Relaxed surfaces of Ca3Ag2Ga9 (Pmmn)

Miller indices refer to the conventional cell with roughly a = 4.3 Å, b = 12.8 Å, c = 10.0 Å. A slab's termination, or an adsorbate's site, needn't be the most stable one. Unless it was free, the lattice is the bulk crystal's, which may come from another functional.

A (132) slab (16 Ag, 24 Ca and 72 Ga atoms), relaxed in r2SCAN:
112
Lattice="13.0088 0 0 -4.3378 16.1096 0 0 0 24.2804" pbc="T T F"
Ga 4.969 0.875 7.629
Ga 7.808 6.114 7.639
Ga 5.683 14.141 7.662
Ga 5.461 5.406 7.918
Ca 10.391 7.937 7.919
Ga 2.838 9.045 7.907
Ga 1.728 11.275 8.041
Ga 3.295 13.431 8.019
Ca 8.273 15.927 7.956
Ga 0.395 8.454 8.118
Ga -2.818 13.052 8.123
Ca 0.164 13.949 8.148
Ga 2.55 0.864 8.165
Ca 7.443 2.944 8.215
Ag 4.02 3.167 8.158
Ga -0.606 5.37 8.206
Ca 5.311 10.989 8.288
Ga 9.548 0.434 8.436
Ag 0.824 2.96 8.448
Ca 2.419 5.96 8.394
Ga 7.438 8.543 8.461
Ag 8.97 10.676 8.536
Ag -1.032 10.859 8.459
Ga 2.703 15.87 8.521
Ga 11.095 2.58 8.604
Ga 9.899 4.937 8.554
Ga 4.932 7.836 8.68
Ga 7.717 13.077 8.836
Ga -2.094 14.946 9.898
Ga 5.257 4.189 10.22
Ga 3.06 12.105 10.249
Ga 0.191 6.977 10.326
Ga 2.71 3.5 10.505
Ga 0.555 11.601 10.635
Ag 0.993 1.063 10.669
Ga 9.602 3.44 10.74
Ca 7.654 6.009 10.736
Ga 10.705 6.499 10.682
Ga -1.073 9.184 10.663
Ga 7.393 11.281 10.72
Ca 4.695 0.964 10.845
Ca 5.414 14.065 10.774
Ga 8.464 14.738 10.799
Ga 8.242 0.659 10.936
Ag 11.063 0.949 10.877
Ag 9.178 8.872 10.893
Ga 2.321 14.522 10.941
Ag 6.152 8.81 10.977
Ca 2.505 9.019 11.02
Ca -2.556 11.954 11.04
Ca -0.343 3.951 11.138
Ga 4.6 6.567 11.073
Ga -0.183 13.999 11.388
Ga 7.128 2.948 11.455
Ga 2.094 5.864 11.566
Ga 4.947 11.13 11.64
Ga 8.059 13.034 12.64
Ga 2.241 2.19 12.715
Ga 10.217 5.107 12.826
Ga 0.181 10.165 12.892
Ca 4.679 4.104 13.142
Ga -0.264 1.488 13.208
Ca 2.553 12.211 13.24
Ga 9.102 7.395 13.345
Ga -2.323 9.643 13.339
Ca -2.507 15.145 13.261
Ag 6.855 15.355 13.304
Ca -0.359 7.091 13.436
Ag 6.281 7.106 13.403
Ag 3.828 15.293 13.388
Ca 9.69 2.046 13.544
Ga 7.743 4.614 13.541
Ga 4.542 9.426 13.481
Ca 7.592 10.1 13.506
Ga 6.639 1.556 13.599
Ag 3.343 6.991 13.611
Ga -0.557 12.563 13.645
Ga 5.614 12.883 13.56
Ga 1.07 14.981 13.618
Ga 1.625 4.555 13.775
Ga 4.145 1.077 13.955
Ga -3.062 12.059 14.031
Ga -0.921 3.866 14.061
Ga 2.092 9.218 14.382
Ga 5.289 11.087 15.444
Ga 12.412 0.219 15.6
Ga 7.445 3.117 15.726
Ga 6.25 5.475 15.676
Ag 4.036 13.488 15.744
Ag 3.512 5.095 15.832
Ga 7.797 7.62 15.845
Ga 10.304 8.294 15.76
Ag 1.029 13.306 15.821
Ga 5.569 15.622 15.82
Ca 1.917 2.095 15.887
Ca 7.695 13.176 15.993
Ga 4.941 2.685 16.074
Ag 0.315 4.888 16.123
Ca 9.901 5.111 16.065
Ga 1.786 7.191 16.115
Ca -0.166 10.216 16.132
Ga 2.816 11.112 16.157
Ga -1.73 12.89 16.239
Ga -0.397 15.71 16.162
Ca 4.733 8.237 16.325
Ga 9.712 10.733 16.262
Ca 6.954 0.118 16.361
Ga 11.883 2.649 16.362
Ga -2.841 15.119 16.373
Ga 9.536 1.941 16.641
Ga 7.323 10.023 16.618
Ga -0.633 7.18 16.652

A (021) slab (8 Ag, 12 Ca and 36 Ga atoms), relaxed in r2SCAN:
56
Lattice="4.3359 0 0 0 23.2728 0 0 0 25.1614" pbc="T T F"
Ga 2.168 11.366 7.711
Ag 0 19.571 7.812
Ga 2.168 0.386 8.015
Ca 2.168 3.759 8.004
Ga 0 12.503 8.034
Ga 0 16.813 8.351
Ga 0 5.903 8.546
Ca 0 9.214 8.578
Ga 2.168 18.143 8.571
Ga 0 1.589 8.743
Ag 2.168 21.091 8.706
Ca 2.168 14.627 8.873
Ga 2.168 6.904 9.44
Ga 0 22.412 9.586
Ga 0 3.736 10.196
Ga 2.168 11.678 10.292
Ca 0 19.408 10.7
Ga 2.168 9.06 10.94
Ga 0 15.807 10.866
Ga 2.168 4.811 11.151
Ag 0 13.095 11.192
Ga 2.168 17.249 11.192
Ca 2.168 1.58 11.286
Ga 2.168 21.596 11.402
Ga 0 10.361 11.632
Ca 0 6.98 11.741
Ag 2.168 14.757 12.254
Ga 0 22.691 12.333
Ga 2.168 19.329 12.829
Ag 0 3.991 12.908
Ca 2.168 11.768 13.42
Ga 2.168 8.387 13.529
Ga 0 20.425 13.76
Ca 0 17.168 13.876
Ga 0 1.499 13.969
Ag 2.168 5.653 13.969
Ga 0 13.937 14.011
Ga 0 9.688 14.221
Ga 2.168 2.941 14.295
Ca 2.168 22.613 14.461
Ga 0 7.07 14.87
Ga 2.168 15.012 14.966
Ga 2.168 19.609 15.576
Ga 0 11.844 15.722
Ca 0 4.122 16.288
Ga 2.168 17.159 16.419
Ag 0 20.93 16.455
Ga 0 0.605 16.591
Ca 2.168 9.534 16.584
Ga 2.168 12.845 16.615
Ga 2.168 1.935 16.81
Ga 2.168 6.246 17.128
Ga 0 18.362 17.146
Ca 0 14.99 17.158
Ag 2.168 22.45 17.349
Ga 0 7.382 17.45

A (010) slab (4 Ag, 6 Ca and 18 Ga atoms), relaxed in r2SCAN with the first 10 atoms held:
28
Lattice="4.3359 0 0 0 9.6969 0 0 0 26.1003" pbc="T T F"
Ca 2.168 7.267 11.387
Ga 2.168 1.111 11.826
Ga 2.168 3.657 11.968
Ga 0 5.094 11.978
Ga 0 9.393 12.158
Ca 0 2.413 13.943
Ga 2.168 5.405 13.943
Ag 0 7.136 13.943
Ag 2.168 9.173 13.943
Ga 0 9.393 15.727
Ga 0 4.353 7.368
Ag 0 0.859 7.624
Ca 2.168 7.022 7.58
Ag 2.168 2.669 7.73
Ga 2.168 0.219 9.195
Ga 2.168 4.619 9.487
Ga 0 6.015 9.509
Ga 0 8.563 9.529
Ca 0 2.424 10.116
Ga 0 5.078 15.877
Ga 2.168 1.131 16.043
Ga 2.168 3.661 15.992
Ca 2.168 7.263 16.538
Ca 0 2.413 18.03
Ga 0 5.97 18.407
Ga 0 8.591 18.375
Ga 2.168 0.143 18.481
Ga 2.168 4.681 18.477

A (011) slab (8 Ag, 12 Ca and 36 Ga atoms), relaxed in r2SCAN with the first 22 atoms held:
56
Lattice="4.3359 0 0 0 16.1102 0 0 0 29.4388" pbc="T T F"
Ga 2.168 3.895 11.867
Ga 0 11.771 11.928
Ag 0 14.569 12.377
Ag 2.168 6.678 12.596
Ga 2.168 9.476 13.044
Ga 0 1.242 13.105
Ga 2.168 2.359 14.036
Ca 0 4.558 14.03
Ga 0 7.72 13.978
Ca 2.168 12.606 14.02
Ag 2.168 15.795 14.004
Ga 0 10.349 14.185
Ga 0 14.502 15.254
Ga 2.168 6.339 15.409
Ga 0 11.995 16.133
Ga 2.168 3.778 16.154
Ca 0 1.452 16.349
Ca 2.168 9.521 16.367
Ga 0 7.196 16.562
Ga 2.168 15.089 16.583
Ga 0 4.634 17.307
Ga 2.168 12.582 17.462
Ga 2.168 0.215 7.892
Ga 0 8.258 7.887
Ga 2.168 13.789 8.123
Ga 0 5.772 8.167
Ca 2.168 3.544 8.545
Ca 0 11.595 8.492
Ga 0 1.242 8.742
Ga 2.168 9.247 8.735
Ga 0 14.755 9.494
Ga 2.168 6.663 9.635
Ga 2.168 10.901 10.745
Ga 0 2.747 10.882
Ag 0 5.438 10.949
Ga 2.168 13.558 10.921
Ca 2.168 0.547 11.019
Ca 0 8.624 11.023
Ga 2.168 0.618 18.592
Ga 2.168 3.253 18.722
Ca 2.168 6.45 18.664
Ag 0 11.329 18.703
Ca 0 14.513 18.686
Ga 0 8.627 18.804
Ga 2.168 9.846 19.612
Ga 0 1.472 19.668
Ag 0 4.174 20.098
Ag 2.168 12.479 20.273
Ga 2.168 15.043 21.038
Ga 0 6.965 21.088
Ag 2.168 5.382 21.404
Ca 2.168 2.095 21.737
Ga 0 13.39 21.717
Ga 2.168 8.128 21.792
Ca 0 10.273 21.79
Ga 0 16.045 22.031

A (100) slab (12 Ag, 18 Ca and 54 Ga atoms), relaxed in r2SCAN:
84
Lattice="9.6969 0 0 0 12.865 0 0 0 25.8597" pbc="T T F"
Ga 0.952 2.366 7.305
Ga 0.952 10.499 7.305
Ga 3.56 2.119 7.39
Ca 7.255 2.477 7.432
Ga 4.618 4.51 7.381
Ga 0.272 5.005 7.407
Ga 0.272 7.86 7.407
Ga 4.618 8.355 7.381
Ca 7.255 10.388 7.432
Ga 3.56 10.746 7.39
Ga 5.133 0 7.496
Ca 7.11 6.433 7.512
Ag 9.374 0 7.732
Ag 2.586 6.433 7.726
Ca 2.377 0 9.582
Ag 7.056 0 9.601
Ga 4.997 1.946 9.597
Ga 8.608 4.328 9.571
Ga 6.04 4.388 9.628
Ga 6.04 8.477 9.628
Ga 8.608 8.537 9.571
Ga 4.997 10.919 9.597
Ga 9.437 1.873 9.653
Ca 2.394 3.923 9.717
Ga 4.388 6.433 9.665
Ca 2.394 8.942 9.717
Ga 9.437 10.992 9.653
Ag 0.48 6.433 9.905
Ag 9.117 0 11.736
Ga 5.398 0 11.809
Ga 3.655 1.982 11.815
Ca 7.249 2.568 11.819
Ca 7.314 6.433 11.83
Ca 7.249 10.297 11.819
Ga 3.655 10.883 11.815
Ga 1.108 2.099 11.855
Ga 4.627 4.497 11.856
Ga 0.294 4.612 11.868
Ag 2.604 6.433 11.893
Ga 0.294 8.253 11.868
Ga 4.627 8.368 11.856
Ga 1.108 10.766 11.855
Ca 2.383 0 14.029
Ag 7.093 0 13.967
Ga 9.403 1.821 13.991
Ga 5.069 1.935 14.004
Ca 2.448 3.864 14.04
Ga 8.589 4.333 14.004
Ga 6.041 4.45 14.044
Ga 6.041 8.415 14.044
Ga 8.589 8.532 14.004
Ca 2.448 9.001 14.04
Ga 5.069 10.93 14.004
Ga 9.403 11.044 13.991
Ag 0.58 6.433 14.124
Ga 4.299 6.433 14.05
Ag 9.216 0 15.955
Ca 7.303 2.509 16.143
Ca 7.303 10.356 16.143
Ga 5.309 0 16.194
Ga 3.657 2.045 16.231
Ga 0.26 4.559 16.207
Ga 0.26 8.306 16.207
Ga 3.657 10.82 16.231
Ga 1.089 2.104 16.289
Ga 4.7 4.487 16.262
Ag 2.641 6.433 16.258
Ca 7.32 6.433 16.278
Ga 4.7 8.378 16.262
Ga 1.089 10.761 16.289
Ag 7.11 0 18.134
Ag 0.323 6.433 18.128
Ca 2.586 0 18.348
Ca 2.442 3.955 18.428
Ga 4.564 6.433 18.363
Ca 2.442 8.91 18.428
Ga 9.424 1.428 18.453
Ga 5.078 1.922 18.479
Ga 6.137 4.313 18.469
Ga 6.137 8.552 18.469
Ga 5.078 10.943 18.479
Ga 9.424 11.437 18.453
Ga 8.745 4.066 18.555
Ga 8.745 8.799 18.555

A (031) slab (12 Ag, 18 Ca and 54 Ga atoms), relaxed in r2SCAN:
84
Lattice="4.3359 0 0 0 31.8084 0 0 0 26.7948" pbc="T T F"
Ca 0 3.714 7.706
Ca 0 25.374 7.896
Ga 2.168 5.979 8.01
Ca 2.168 19.863 8.016
Ga 0 22.07 8.193
Ga 2.168 16.503 8.535
Ga 2.168 1.656 8.567
Ga 0 7.141 8.601
Ga 2.168 27.833 8.639
Ga 0 0.255 8.704
Ag 0 12.277 8.904
Ga 0 17.824 9.035
Ga 2.168 23.149 8.962
Ag 2.168 13.985 9.549
Ag 0 29.353 9.513
Ga 0 9.592 9.634
Ga 2.168 4.001 9.898
Ga 2.168 11.016 9.927
Ga 2.168 25.491 10.082
Ag 2.168 31.215 10.127
Ga 0 15.485 10.183
Ga 0 20.174 10.173
Ga 0 26.862 10.523
Ga 0 5.352 10.574
Ca 2.168 7.739 10.788
Ga 2.168 21.355 11.03
Ca 0 23.579 11.25
Ca 0 2.121 11.297
Ca 2.168 18.181 11.578
Ca 0 12.722 11.764
Ca 2.168 28.547 11.921
Ga 0 30.793 11.959
Ga 2.168 14.981 12.126
Ga 2.168 4.966 12.445
Ga 0 9.331 12.376
Ga 2.168 10.743 12.636
Ga 2.168 0.131 12.736
Ga 2.168 25.277 12.742
Ag 0 20.771 12.812
Ga 0 16.191 12.872
Ag 0 6.579 13.159
Ga 0 26.658 13.173
Ga 2.168 2.548 13.621
Ag 2.168 22.628 13.635
Ga 2.168 13.015 13.923
Ag 2.168 8.436 13.983
Ga 0 3.93 14.053
Ga 0 29.076 14.059
Ga 0 18.464 14.159
Ga 0 24.241 14.349
Ga 2.168 19.876 14.419
Ga 0 14.225 14.669
Ga 2.168 30.222 14.836
Ca 0 0.66 14.874
Ca 2.168 16.485 15.031
Ca 0 11.026 15.217
Ca 2.168 5.628 15.545
Ca 2.168 27.085 15.498
Ga 0 7.851 15.765
Ca 0 21.467 16.007
Ga 2.168 23.855 16.221
Ga 2.168 2.345 16.272
Ga 2.168 9.033 16.621
Ga 2.168 13.722 16.611
Ga 0 3.716 16.713
Ag 0 29.801 16.668
Ga 0 18.19 16.868
Ga 0 25.206 16.897
Ag 0 15.222 17.246
Ga 2.168 19.615 17.161
Ag 2.168 31.662 17.282
Ga 0 6.058 17.833
Ga 2.168 11.383 17.759
Ag 2.168 16.93 17.891
Ga 2.168 28.952 18.091
Ga 0 1.374 18.156
Ga 2.168 22.066 18.193
Ga 0 27.551 18.228
Ga 0 12.704 18.26
Ga 2.168 7.137 18.601
Ca 0 9.344 18.779
Ga 0 23.227 18.785
Ca 2.168 3.833 18.898
Ca 2.168 25.493 19.089
